Relaxed structures: F-43m BeTe(110) on P-3m1 La2O3(0001)

6 cells of BeTe(110) on 10 of La2O3(0001), with [1-1-2] along [1-100]; the film is strained by +0.3% and −1.7% in the plane and +0.6% along its normal. The learned potential PET-MAD placed the film on the substrate, for up to three pairs of terminations. DFT then relaxed up to 6 Å on each side of the interface, with the rest of the substrate held and the rest of the film rigid, and the same atoms of each slab alone.

The interface (60 Be, 60 La, 90 O and 60 Te atoms), relaxed in r2SCAN+rVV10:
270
Lattice="0 6.7967 0 -19.6205 0 0 0 0 50.4" pbc="T T F"
O -15.698 2.262 6.692
O -11.774 2.262 6.692
O -7.849 2.262 6.692
O -3.925 2.262 6.692
O -0.001 2.262 6.692
O -17.66 5.66 6.692
O -13.736 5.66 6.692
O -9.812 5.66 6.692
O -5.888 5.66 6.692
O -1.963 5.66 6.692
La -17.661 1.127 7.32
La -13.737 1.127 7.32
La -9.813 1.127 7.32
La -5.889 1.127 7.32
La -1.965 1.127 7.32
La -15.699 4.525 7.32
La -11.775 4.525 7.32
La -7.851 4.525 7.32
La -3.927 4.525 7.32
La -0.003 4.525 7.32
O -19.618 0.007 8.855
O -15.694 0.007 8.855
O -11.77 0.007 8.855
O -7.846 0.007 8.855
O -3.922 0.007 8.855
O -17.656 3.405 8.855
O -13.732 3.405 8.855
O -9.808 3.405 8.855
O -5.883 3.405 8.855
O -1.959 3.405 8.855
La -15.699 2.263 10.349
La -11.775 2.263 10.349
La -7.851 2.263 10.349
La -3.927 2.263 10.349
La -0.003 2.263 10.349
La -17.661 5.662 10.349
La -13.737 5.662 10.349
La -9.813 5.662 10.349
La -5.889 5.662 10.349
La -1.965 5.662 10.349
O -17.656 1.134 11.022
O -13.732 1.134 11.022
O -9.808 1.134 11.022
O -5.884 1.134 11.022
O -1.96 1.134 11.022
O -19.619 4.532 11.022
O -15.694 4.532 11.022
O -11.77 4.532 11.022
O -7.846 4.532 11.022
O -3.922 4.532 11.022
O -15.696 2.266 12.788
O -11.772 2.266 12.788
O -7.848 2.266 12.788
O -3.924 2.266 12.788
O 0 2.266 12.788
O -17.659 5.664 12.788
O -13.734 5.664 12.788
O -9.81 5.664 12.788
O -5.886 5.664 12.788
O -1.962 5.664 12.788
La -17.659 1.133 13.446
La -13.734 1.133 13.446
La -9.81 1.133 13.446
La -5.886 1.133 13.446
La -1.962 1.133 13.446
La -15.696 4.531 13.446
La -11.772 4.531 13.446
La -7.848 4.531 13.446
La -3.924 4.531 13.446
La 0 4.531 13.446
O -15.696 0 14.937
O -11.772 0 14.937
O -7.848 0 14.937
O -3.924 0 14.937
O 0 0 14.937
O -17.659 3.398 14.937
O -13.734 3.398 14.937
O -9.81 3.398 14.937
O -5.886 3.398 14.937
O -1.962 3.398 14.937
La -15.696 2.266 16.428
La -11.772 2.266 16.428
La -7.848 2.266 16.428
La -3.924 2.266 16.428
La 0 2.266 16.428
La -17.659 5.664 16.428
La -13.734 5.664 16.428
La -9.81 5.664 16.428
La -5.886 5.664 16.428
La -1.962 5.664 16.428
O -17.659 1.133 17.086
O -13.734 1.133 17.086
O -9.81 1.133 17.086
O -5.886 1.133 17.086
O -1.962 1.133 17.086
O -15.696 4.531 17.086
O -11.772 4.531 17.086
O -7.848 4.531 17.086
O -3.924 4.531 17.086
O 0 4.531 17.086
O -19.598 2.252 18.824
O -2.024 5.641 18.833
O -15.732 2.244 18.878
O -7.88 2.229 18.877
O -3.971 2.343 18.869
O -13.69 5.539 18.87
O -5.815 5.646 18.906
O -17.647 5.722 18.879
O -11.723 2.308 19.01
O -9.834 5.738 19.103
La -1.97 1.147 19.494
La -17.703 1.175 19.55
La -15.762 4.51 19.521
La -7.749 4.512 19.535
La -0.029 4.535 19.505
La -13.801 1.045 19.571
La -5.845 1.114 19.575
La -9.798 1.208 19.61
La -11.8 4.541 19.636
La -3.861 4.543 19.603
O -1.782 3.237 20.93
O -17.707 3.616 20.87
O -0.31 6.68 20.942
O -3.924 0.343 20.994
O -15.392 6.586 21.055
O -9.167 3.72 21.21
O -12.274 0.126 21.26
O -13.945 2.937 21.271
O -6.158 3.101 21.267
O -7.475 6.693 21.36
O -17.693 1.108 22.091
O -3.908 4.59 22.224
O -9.928 1.208 22.277
O -11.722 4.28 22.275
La -17.71 5.59 22.361
La -9.775 5.632 22.445
La -3.795 2.223 22.473
La -0.042 2.332 22.452
La -1.908 5.801 22.516
La -15.792 2.208 22.572
La -7.914 2.342 22.588
La -13.853 5.49 22.608
La -12.068 2.033 22.674
La -5.845 5.615 22.776
O -15.89 4.441 23.044
O -19.615 4.538 23.056
O -1.878 1.242 23.192
O -4.996 0.631 23.869
O -14.118 0.737 23.858
O -7.987 4.667 23.869
Be -8.293 5.26 25.243
Be -14.543 1.028 25.27
Be -5.288 1.083 25.274
Te -17.461 1.078 25.436
Te -14.08 3.429 25.544
Te -4.463 3.464 25.539
Te -10.903 5.649 25.518
Te -7.732 0.937 25.567
Te -1.166 5.628 25.727
Be -2.174 3.555 26.111
Be -18.478 5.855 26.09
Be -11.854 3.633 26.176
Be -18.243 2.12 27.525
Te -7.637 4.372 27.504
Te -14.131 6.746 27.49
Te -4.428 6.769 27.508
Te -10.829 2.139 27.646
Be -8.381 2.082 27.584
Te -1.086 2.135 27.63
Te -17.384 4.398 27.578
Be -14.933 4.479 27.579
Be -5.216 4.483 27.615
Be -11.704 6.685 27.593
Be -2.033 6.701 27.686
Be -14.971 1.032 29.537
Be -8.429 5.519 29.53
Te -17.421 1.029 29.556
Te -7.613 1.001 29.601
Be -5.177 1.026 29.555
Te -14.155 3.314 29.573
Be -11.717 3.299 29.614
Te -4.362 3.313 29.58
Be -1.925 3.302 29.617
Be -18.259 5.55 29.59
Te -10.878 5.562 29.581
Te -1.085 5.564 29.614
Be -18.254 2.154 31.578
Te -10.89 2.166 31.577
Be -8.444 2.154 31.578
Te -1.08 2.166 31.577
Te -17.43 4.432 31.577
Be -14.984 4.42 31.578
Te -7.62 4.432 31.577
Be -5.174 4.42 31.578
Te -14.16 6.697 31.577
Be -11.714 6.685 31.578
Te -4.35 6.697 31.577
Be -1.904 6.685 31.578
Te -17.43 1.033 33.584
Be -14.984 1.021 33.585
Te -7.62 1.033 33.584
Be -5.174 1.021 33.585
Te -14.16 3.299 33.584
Be -11.714 3.287 33.585
Te -4.35 3.299 33.584
Be -1.904 3.287 33.585
Be -18.254 5.553 33.585
Te -10.89 5.564 33.584
Be -8.444 5.553 33.585
Te -1.08 5.564 33.584
Be -18.254 2.154 35.592
Te -10.89 2.166 35.592
Be -8.444 2.154 35.592
Te -1.08 2.166 35.592
Te -17.43 4.432 35.592
Be -14.984 4.42 35.592
Te -7.62 4.432 35.592
Be -5.174 4.42 35.592
Te -14.16 6.697 35.592
Be -11.714 6.685 35.592
Te -4.35 6.697 35.592
Be -1.904 6.685 35.592
Te -17.43 1.033 37.599
Be -14.984 1.021 37.599
Te -7.62 1.033 37.599
Be -5.174 1.021 37.599
Te -14.16 3.299 37.599
Be -11.714 3.287 37.599
Te -4.35 3.299 37.599
Be -1.904 3.287 37.599
Be -18.254 5.553 37.599
Te -10.89 5.564 37.599
Be -8.444 5.553 37.599
Te -1.08 5.564 37.599
Be -18.266 2.162 39.576
Te -10.9 2.174 39.606
Be -8.456 2.162 39.576
Te -1.09 2.174 39.606
Te -17.44 4.44 39.606
Be -14.996 4.428 39.576
Te -7.63 4.44 39.606
Be -5.186 4.428 39.576
Te -14.17 6.705 39.606
Be -11.726 6.693 39.576
Te -4.36 6.705 39.606
Be -1.915 6.693 39.576
Te -17.435 1.032 41.574
Te -7.624 1.032 41.574
Te -14.165 3.297 41.574
Te -4.354 3.297 41.574
Te -10.895 5.563 41.574
Te -1.084 5.563 41.574
Be -14.983 1.009 41.664
Be -5.173 1.009 41.664
Be -11.713 3.275 41.664
Be -1.903 3.275 41.664
Be -18.253 5.54 41.664
Be -8.443 5.54 41.664
Be -11.956 0.228 43.116
Be -2.146 0.228 43.116
Be -18.497 2.494 43.116
Be -8.686 2.494 43.116
Be -15.226 4.76 43.116
Be -5.416 4.76 43.116
Te -14.226 0.002 43.761
Te -4.415 0.002 43.761
Te -10.956 2.268 43.761
Te -1.145 2.268 43.761
Te -17.496 4.533 43.761
Te -7.686 4.533 43.761

The strained slab of F-43m BeTe(110) alone (60 Be and 60 Te atoms), relaxed in r2SCAN+rVV10:
120
Lattice="0 6.7967 0 -19.6205 0 0 0 0 32" pbc="T T F"
Te -17.501 1.141 6.83
Te -7.689 1.141 6.828
Te -14.228 3.405 6.829
Te -4.419 3.408 6.828
Te -10.96 5.671 6.829
Te -1.149 5.673 6.83
Be -15.232 1.367 7.475
Be -5.42 1.369 7.475
Be -11.96 3.633 7.475
Be -2.151 3.635 7.475
Be -18.501 5.9 7.476
Be -8.691 5.9 7.473
Be -18.253 2.152 8.925
Be -8.442 2.152 8.924
Be -14.984 4.417 8.923
Be -5.172 4.418 8.925
Be -11.713 6.683 8.924
Be -1.903 6.684 8.925
Te -10.894 2.173 9.012
Te -1.084 2.174 9.01
Te -17.435 4.439 9.011
Te -7.624 4.439 9.01
Te -14.165 6.704 9.012
Te -4.354 6.705 9.011
Te -17.438 1.047 10.982
Be -14.994 1.036 11.011
Te -7.629 1.048 10.981
Be -5.185 1.036 11.01
Te -14.169 3.314 10.981
Be -11.725 3.301 11.01
Te -4.359 3.313 10.982
Be -1.914 3.301 11.01
Be -18.265 5.567 11.01
Te -10.9 5.578 10.981
Be -8.455 5.566 11.01
Te -1.088 5.579 10.981
Be -18.255 2.16 12.989
Te -10.891 2.171 12.988
Be -8.445 2.16 12.989
Te -1.081 2.171 12.988
Te -17.431 4.437 12.988
Be -14.985 4.425 12.989
Te -7.621 4.437 12.988
Be -5.175 4.425 12.989
Te -14.161 6.703 12.988
Be -11.715 6.691 12.989
Te -4.351 6.703 12.988
Be -1.905 6.691 12.989
Te -17.431 1.039 14.995
Be -14.985 1.027 14.996
Te -7.621 1.039 14.995
Be -5.175 1.027 14.996
Te -14.161 3.304 14.995
Be -11.715 3.292 14.996
Te -4.351 3.304 14.995
Be -1.905 3.292 14.996
Be -18.255 5.558 14.996
Te -10.891 5.57 14.995
Be -8.445 5.558 14.996
Te -1.081 5.57 14.995
Be -18.255 2.16 17.003
Te -10.891 2.171 17.003
Be -8.445 2.16 17.003
Te -1.081 2.171 17.003
Te -17.431 4.437 17.003
Be -14.985 4.425 17.003
Te -7.621 4.437 17.003
Be -5.175 4.425 17.003
Te -14.161 6.703 17.003
Be -11.715 6.691 17.003
Te -4.351 6.703 17.003
Be -1.905 6.691 17.003
Te -17.431 1.039 19.01
Be -14.985 1.027 19.011
Te -7.621 1.039 19.01
Be -5.175 1.027 19.011
Te -14.161 3.304 19.01
Be -11.715 3.292 19.011
Te -4.351 3.304 19.01
Be -1.905 3.292 19.011
Be -18.255 5.558 19.011
Te -10.891 5.57 19.01
Be -8.445 5.558 19.011
Te -1.081 5.57 19.01
Be -18.267 2.168 20.987
Te -10.901 2.179 21.017
Be -8.457 2.168 20.987
Te -1.091 2.179 21.017
Te -17.441 4.445 21.017
Be -14.997 4.433 20.987
Te -7.631 4.445 21.017
Be -5.187 4.433 20.987
Te -14.171 6.711 21.017
Be -11.727 6.699 20.987
Te -4.361 6.711 21.017
Be -1.917 6.699 20.987
Te -17.436 1.037 22.985
Te -7.625 1.037 22.985
Te -14.166 3.303 22.985
Te -4.355 3.303 22.985
Te -10.896 5.569 22.985
Te -1.085 5.569 22.985
Be -14.984 1.015 23.075
Be -5.174 1.015 23.075
Be -11.714 3.28 23.075
Be -1.904 3.28 23.075
Be -18.254 5.546 23.075
Be -8.444 5.546 23.075
Be -11.958 0.234 24.527
Be -2.147 0.234 24.527
Be -18.498 2.499 24.527
Be -8.687 2.499 24.527
Be -15.227 4.765 24.527
Be -5.417 4.765 24.527
Te -14.227 0.007 25.172
Te -4.417 0.007 25.172
Te -10.957 2.273 25.172
Te -1.147 2.273 25.172
Te -17.497 4.538 25.172
Te -7.687 4.538 25.172
